Relaxed crystal structures

CdAl2Se4 (R-3m), relaxed in HSEsol:
{"group": "R-3m", "cell": {"a": 3.907, "c": 39.363}, "sites": [["Cd", "3a", 0, 0, 0], ["Al", "6c", 0, 0, 0.237], ["Se", "6c", 0, 0, 0.295], ["Se", "6c", 0, 0, 0.1224]]}

HgAl2Se4 (I-42m), relaxed in HSEsol:
{"group": "I-42m", "cell": {"a": 5.447, "c": 11.752}, "sites": [["Hg", "2a", 0, 0, 0], ["Al", "4d", 0, 0.5, 0.25], ["Se", "8i", 0.2786, 0.2786, 0.129]]}

ZnIn2S4 (R3m), relaxed in HSEsol:
{"group": "R3m", "cell": {"a": 3.861, "c": 36.506}, "sites": [["Zn", "3a", 0, 0, 0.396], ["In", "3a", 0, 0, 0.167], ["In", "3a", 0, 0, 0.9415], ["S", "3a", 0, 0, 0.0487], ["S", "3a", 0, 0, 0.3031], ["S", "3a", 0, 0, 0.4669], ["S", "3a", 0, 0, 0.8751]]}

ZnAl2S4 (R3m), relaxed in HSEsol:
{"group": "R3m", "cell": {"a": 3.639, "c": 35.042}, "sites": [["Zn", "3a", 0, 0, 0.4013], ["Al", "3a", 0, 0, 0.1723], ["Al", "3a", 0, 0, 0.9421], ["S", "3a", 0, 0, 0.0471], ["S", "3a", 0, 0, 0.2999], ["S", "3a", 0, 0, 0.4736], ["S", "3a", 0, 0, 0.8783]]}

CdAl2Se4 (Amm2), relaxed in HSEsol:
{"group": "Amm2", "cell": {"a": 3.851, "b": 7.746, "c": 11.958}, "sites": [["Cd", "2a", 0, 0, 0.5], ["Al", "4e", 0.5, 0.2292, 0.2613], ["Se", "2b", 0.5, 0, 0.1365], ["Se", "2b", 0.5, 0, 0.6504], ["Se", "4d", 0, 0.2774, 0.38]]}

ZnAl2Se4 (Amm2), relaxed in HSEsol:
{"group": "Amm2", "cell": {"a": 3.814, "b": 7.666, "c": 11.258}, "sites": [["Zn", "2a", 0, 0, 0.5], ["Al", "4e", 0.5, 0.2281, 0.2609], ["Se", "2b", 0.5, 0, 0.1273], ["Se", "2b", 0.5, 0, 0.6402], ["Se", "4d", 0, 0.27, 0.3895]]}

ZnAl2Se4 (Pm), relaxed in HSEsol:
{"group": "Pm", "cell": {"a": 6.806, "b": 3.815, "c": 6.375, "beta": 89.74}, "sites": [["Zn", "1a", 0.333, 0, 0.5], ["Al", "1b", 0.5309, 0.5, 0.9616], ["Al", "1b", 0.8514, 0.5, 0.511], ["Se", "1a", 0.0066, 0, 0.3472], ["Se", "1b", 0.521, 0.5, 0.3544], ["Se", "1a", 0.3284, 0, 0.8805], ["Se", "1b", 0.8572, 0.5, 0.8725]]}

ZnAl2Se4 (Pmm2), relaxed in HSEsol:
{"group": "Pmm2", "cell": {"a": 3.83, "b": 7.674, "c": 5.648}, "sites": [["Zn", "1b", 0, 0.5, 0], ["Al", "2h", 0.5, 0.2317, 0.5198], ["Se", "1c", 0.5, 0, 0.2572], ["Se", "1d", 0.5, 0.5, 0.2774], ["Se", "2g", 0, 0.2337, 0.7775]]}

ZnIn2Se4 (I-4), relaxed in HSEsol:
{"group": "I-4", "cell": {"a": 5.685, "c": 11.493}, "sites": [["Zn", "2a", 0, 0, 0], ["In", "2b", 0, 0, 0.5], ["In", "2c", 0, 0.5, 0.25], ["Se", "8g", 0.237, 0.282, 0.6313]]}

CdIn2Se4 (P-42m), relaxed in HSEsol:
{"group": "P-42m", "cell": {"a": 5.76, "c": 5.946}, "sites": [["Cd", "1a", 0, 0, 0], ["In", "2f", 0.5, 0, 0.5], ["Se", "4n", 0.2736, 0.2736, 0.2342]]}
